Relaxed structures: Pnma SrTa2O6(100) on I-42d ZnGeAs2(110)

2 cells of SrTa2O6(100) on 2 of ZnGeAs2(110), with [010] along [1-10]; the film is strained by +4.9% and −0.4% in the plane and −0.8% along its normal. The learned potential PET-MAD placed the film on the substrate, for up to three pairs of terminations. DFT then relaxed up to 6 Å on each side of the interface, with the rest of the substrate held and the rest of the film rigid, and the same atoms of each slab alone.

The interface (48 As, 24 Ge, 96 O, 16 Sr, 32 Ta and 24 Zn atoms), relaxed in r2SCAN+rVV10:
240
Lattice="4.6568 6.5018 0 -9.0777 6.5018 0 0 0 60.48" pbc="T T F"
As -5.522 3.976 7.51
As 1.345 3.976 7.51
As -3.226 7.156 7.743
As 3.641 7.156 7.743
Zn -0.749 3.065 8.282
Ge -5.356 6.154 8.305
Ge 1.511 6.154 8.305
Zn -2.96 9.567 8.282
Zn -4.604 3.311 9.731
Zn 2.263 3.311 9.731
Ge -9.039 6.493 9.84
Ge -2.172 6.493 9.84
As -2.263 4.05 9.881
As -6.753 7.349 9.856
As 0.114 7.349 9.856
As -4.473 10.552 9.881
As 1.192 4.051 11.843
As -1.019 10.553 11.843
Ge -1.115 3.236 11.868
Zn -5.63 6.501 11.878
Zn 1.238 6.501 11.878
As -3.323 7.297 11.864
As 3.544 7.297 11.864
Ge -3.326 9.738 11.868
Zn 0 0 13.862
Ge -4.539 3.251 13.862
Ge 2.328 3.251 13.862
As -2.241 4.062 13.859
Zn -2.21 6.502 13.862
As -6.777 7.317 13.864
As 0.09 7.317 13.864
As -4.452 10.563 13.859
Zn -1.105 3.251 15.861
As -5.672 4.066 15.859
As 1.195 4.066 15.859
Ge -5.644 6.502 15.861
Ge 1.223 6.502 15.861
As -3.347 7.312 15.864
As 3.521 7.312 15.864
Zn -3.316 9.753 15.861
Ge 0 0 17.861
Zn -4.539 3.251 17.861
Zn 2.328 3.251 17.861
As -2.239 4.066 17.863
Ge -2.21 6.502 17.861
As -6.78 7.312 17.858
As 0.087 7.312 17.858
As -4.449 10.568 17.863
As -1.133 0.815 19.857
Ge -1.105 3.251 19.86
As 1.192 4.062 19.863
Zn -5.644 6.502 19.86
Zn 1.223 6.502 19.86
As -3.344 7.317 19.857
Ge -3.316 9.753 19.86
As -1.018 10.563 19.863
Zn 0 0 21.859
Ge -4.539 3.251 21.859
Ge 2.328 3.251 21.859
As -2.241 4.062 21.857
Zn -2.21 6.502 21.859
As -6.777 7.317 21.862
As 0.09 7.317 21.862
As -4.452 10.563 21.857
Zn -1.105 3.251 23.859
As -5.672 4.066 23.856
As 1.195 4.066 23.856
Ge -5.644 6.502 23.859
Ge 1.223 6.502 23.859
As -3.347 7.312 23.861
As 3.521 7.312 23.861
Zn -3.316 9.753 23.859
As -2.246 4.073 25.849
As -4.452 10.567 25.84
Zn 2.321 3.265 25.875
Ge -2.207 6.507 25.856
Ge 4.647 6.502 25.861
As -6.799 7.325 25.853
As 0.102 7.305 25.869
Zn 0.116 9.752 25.869
Ge -1.125 3.263 27.85
As -3.402 7.31 27.823
Ge -3.306 9.756 27.831
As -1.123 0.83 27.872
As -5.686 4.136 27.858
As 1.164 4.085 27.89
Zn 1.21 6.537 27.917
Zn -5.733 6.573 27.907
Zn -2.135 6.339 29.637
Ge -4.403 3.177 29.683
Zn -8.775 6.615 29.703
Ge -6.665 9.488 29.655
As -4.487 10.617 29.764
As 0.077 7.332 29.898
As -2.092 3.9 29.979
As -6.452 7.191 30.133
O 1.794 3.575 31.438
O -0.466 10.121 31.439
O -2.874 6.831 31.566
O 4.029 6.865 31.581
Sr -2.865 9.232 31.911
Sr 1.728 6.016 31.966
O -2.901 4.382 33.009
Ta -2.09 6.061 33.012
Ta -6.578 9.303 32.997
Ta 0.303 9.424 33.013
O -7.458 7.666 33.114
Ta -4.228 12.684 33.05
O -1.002 8.044 33.175
O -5.488 11.215 33.168
O -0.289 5.381 33.522
O 1.716 8.162 33.526
O -4.832 8.605 33.531
O -2.772 11.384 33.494
O 1.571 3.393 34.531
O -0.467 0.556 34.595
O -4.969 3.835 34.554
O -2.989 6.587 34.581
O -1.205 3.218 35.223
Ta 0.117 4.549 35.223
O -5.75 6.467 35.234
Ta 2.463 7.74 35.249
Ta -4.422 7.781 35.242
Ta -2.068 10.975 35.23
O -2.813 9.266 35.347
O 1.708 6.034 35.35
Sr -7.787 7.91 36.347
Sr -3.248 4.656 36.377
O -0.843 5.67 36.512
O 1.222 8.575 36.516
O -5.382 8.92 36.513
O -3.31 11.814 36.499
O -1.171 0.994 37.044
O 0.896 3.877 37.035
O -5.71 4.245 37.044
O -3.643 7.128 37.035
Sr 3.294 4.901 37.205
Sr -1.245 8.152 37.205
O -1.721 3.562 38.206
O -6.26 6.812 38.206
Ta -2.405 1.829 38.321
Ta -0.053 4.996 38.337
Ta -6.944 5.08 38.321
Ta -4.592 8.246 38.337
O 1.289 6.301 38.378
O -3.25 9.551 38.378
O -1.422 6.228 39.101
O 0.503 8.894 39.107
O -5.96 9.479 39.101
O -4.036 12.145 39.107
O -1.483 1.353 39.925
O 0.446 4.014 39.916
O -6.021 4.604 39.925
O -4.093 7.265 39.916
Ta -0.115 0.12 40.688
Ta -4.654 3.371 40.688
Ta 2.191 3.452 40.704
O -3.31 4.676 40.654
Ta -2.347 6.703 40.704
O -7.849 7.927 40.654
O 2.875 5.186 40.82
O -1.664 8.437 40.82
Sr -1.302 3.273 41.819
Sr -5.841 6.524 41.819
O -1.113 5.869 41.983
O 0.951 8.752 41.991
O -5.652 9.12 41.983
O -3.588 12.003 41.991
O -0.907 0.808 42.494
O 1.159 3.689 42.504
O -5.446 4.059 42.494
O -3.38 6.94 42.504
Sr 1.352 6.285 42.659
Sr -3.187 9.536 42.659
O -2.827 4.372 43.666
O -7.366 7.623 43.666
O 3.353 4.887 43.837
Ta -2.145 6.105 43.781
O -1.185 8.137 43.837
Ta -6.684 9.355 43.781
Ta 0.158 9.439 43.796
Ta -4.381 12.69 43.796
O -0.393 5.544 44.563
O 1.528 8.206 44.558
O -4.932 8.795 44.563
O -3.011 11.457 44.558
O -0.453 0.667 45.38
O 1.467 3.328 45.384
O -4.992 3.918 45.38
O -3.071 6.578 45.384
O -1.241 3.26 46.107
Ta 0.103 4.565 46.146
O -5.779 6.51 46.107
Ta -4.436 7.816 46.146
Ta 2.454 7.733 46.162
Ta -2.085 10.984 46.162
O 1.772 5.999 46.279
O -2.767 9.25 46.279
Sr -3.249 4.662 47.279
Sr -7.788 7.913 47.279
O -0.846 5.684 47.447
O 1.219 8.566 47.438
O -5.385 8.935 47.447
O -3.32 11.817 47.438
O -1.178 0.991 47.979
O 0.883 3.88 47.966
O -5.717 4.241 47.979
O -3.656 7.131 47.966
Sr 3.296 4.902 48.087
Sr -1.243 8.153 48.087
O -1.691 3.545 49.126
O -6.23 6.796 49.126
Ta -0.061 5.038 49.248
O 1.314 6.292 49.246
Ta -4.6 8.289 49.248
O -3.225 9.543 49.246
Ta -2.422 1.838 49.25
Ta -6.961 5.089 49.25
O -1.437 6.259 49.9
O 0.471 8.877 49.892
O -5.975 9.51 49.9
O -4.067 12.128 49.892
O -1.736 1.484 51.025
O 0.263 4.235 51.003
O -6.275 4.735 51.025
O -4.276 7.486 51.003
O 0.997 1.582 51.086
O -3.542 4.833 51.086
Ta 2.062 3.532 51.406
Ta 4.357 6.657 51.375
Ta -2.477 6.782 51.406
Ta -0.182 9.908 51.375
O 2.894 5.215 51.489
O -1.644 8.466 51.489
Sr -1.783 3.663 52.462
Sr -6.322 6.913 52.462
O -4.069 2.995 52.94
O -8.608 6.246 52.94
O -1.987 6.016 52.952
O -6.526 9.267 52.952

The strained slab of Pnma SrTa2O6(100) alone (96 O, 16 Sr and 32 Ta atoms), relaxed in r2SCAN+rVV10:
144
Lattice="4.6568 6.5018 0 -9.0777 6.5018 0 0 0 34.56" pbc="T T F"
O 2.019 3.572 6.569
O 4.092 6.595 6.582
O -2.519 6.823 6.569
O -0.448 9.844 6.582
Sr 1.809 5.926 7.028
Sr -2.731 9.177 7.027
O -2.863 4.372 8.011
O -7.402 7.624 8.012
Ta -2.031 6.06 8.115
Ta -6.569 9.312 8.115
Ta 0.331 9.443 8.144
Ta -4.207 12.695 8.144
O -0.974 8.01 8.438
O -5.512 11.26 8.438
O -0.233 5.349 8.518
O 1.762 8.104 8.496
O -4.772 8.6 8.518
O -2.776 11.355 8.496
O -0.437 0.706 9.63
O 1.47 3.31 9.626
O -4.975 3.957 9.63
O -3.069 6.561 9.626
O -1.287 3.29 10.269
Ta 0.093 4.545 10.275
O -5.826 6.541 10.269
Ta 2.451 7.746 10.272
Ta -4.446 7.796 10.275
Ta -2.088 10.996 10.272
O 1.716 6.037 10.386
O -2.823 9.288 10.386
Sr -3.27 4.683 11.455
Sr -7.809 7.934 11.455
O 1.204 8.588 11.54
O -3.334 11.839 11.54
O -0.854 5.701 11.552
O -5.393 8.951 11.552
O -1.194 1.017 12.084
O 0.873 3.9 12.074
O -5.733 4.268 12.084
O -3.666 7.151 12.074
Sr 3.27 4.924 12.244
Sr -1.268 8.175 12.244
O -1.745 3.584 13.245
O -6.284 6.835 13.245
Ta -2.429 1.852 13.36
Ta -0.076 5.019 13.376
Ta -6.967 5.103 13.36
O 1.266 6.323 13.417
Ta -4.615 8.269 13.376
O -3.273 9.574 13.417
O -1.445 6.251 14.14
O 0.479 8.917 14.146
O -5.984 9.502 14.14
O -4.059 12.168 14.146
O -1.506 1.376 14.965
O 0.422 4.037 14.956
O -6.045 4.627 14.965
O -4.117 7.288 14.956
Ta -0.138 0.143 15.727
Ta -4.677 3.394 15.727
Ta 2.168 3.475 15.744
O -3.333 4.699 15.693
Ta -2.371 6.726 15.744
O -7.872 7.95 15.693
O 2.851 5.209 15.859
O -1.687 8.46 15.859
Sr -1.325 3.296 16.858
Sr -5.864 6.547 16.858
O -1.136 5.892 17.022
O 0.928 8.775 17.03
O -5.675 9.143 17.022
O -3.611 12.026 17.03
O -0.93 0.831 17.533
O 1.135 3.712 17.543
O -5.469 4.082 17.533
O -3.403 6.963 17.543
Sr 1.329 6.308 17.699
Sr -3.21 9.559 17.699
O -2.85 4.395 18.705
O -7.389 7.646 18.705
Ta -2.169 6.128 18.82
Ta -6.707 9.378 18.82
Ta 0.134 9.462 18.835
Ta -4.404 12.713 18.835
O 3.33 4.909 18.876
O -1.209 8.16 18.876
O -0.417 5.567 19.602
O 1.504 8.229 19.597
O -4.956 8.818 19.602
O -3.035 11.48 19.597
O -0.476 0.69 20.419
O 1.444 3.35 20.423
O -5.015 3.941 20.419
O -3.095 6.601 20.423
O -1.264 3.282 21.146
O -5.803 6.533 21.146
Ta 0.08 4.588 21.186
Ta -4.459 7.839 21.186
Ta 2.431 7.756 21.201
Ta -2.108 11.007 21.201
O 1.748 6.022 21.318
O -2.79 9.273 21.318
Sr -3.272 4.685 22.318
Sr -7.811 7.936 22.318
O -0.869 5.707 22.486
O 1.196 8.589 22.477
O -5.408 8.958 22.486
O -3.343 11.84 22.477
O -1.201 1.013 23.018
O 0.86 3.903 23.005
O -5.74 4.264 23.018
O -3.679 7.154 23.005
Sr 3.273 4.925 23.126
Sr -1.266 8.176 23.126
O -1.715 3.568 24.165
O -6.253 6.819 24.165
Ta -2.446 1.861 24.289
Ta -6.984 5.112 24.289
Ta -0.085 5.061 24.287
O 1.291 6.315 24.285
Ta -4.624 8.312 24.287
O -3.248 9.566 24.285
O -1.46 6.282 24.939
O 0.448 8.9 24.932
O -5.999 9.533 24.939
O -4.091 12.151 24.932
O 0.24 4.258 26.042
O -4.299 7.509 26.042
O -1.759 1.507 26.065
O 0.974 1.605 26.125
O -6.298 4.758 26.065
O -3.565 4.856 26.125
Ta 2.038 3.554 26.445
Ta 4.333 6.68 26.414
Ta -2.501 6.805 26.445
Ta -0.205 9.931 26.414
O 2.871 5.238 26.528
O -1.668 8.489 26.528
Sr -1.806 3.686 27.501
Sr -6.345 6.936 27.501
O -4.092 3.018 27.979
O -2.011 6.039 27.992
O -8.631 6.269 27.979
O -6.549 9.29 27.992
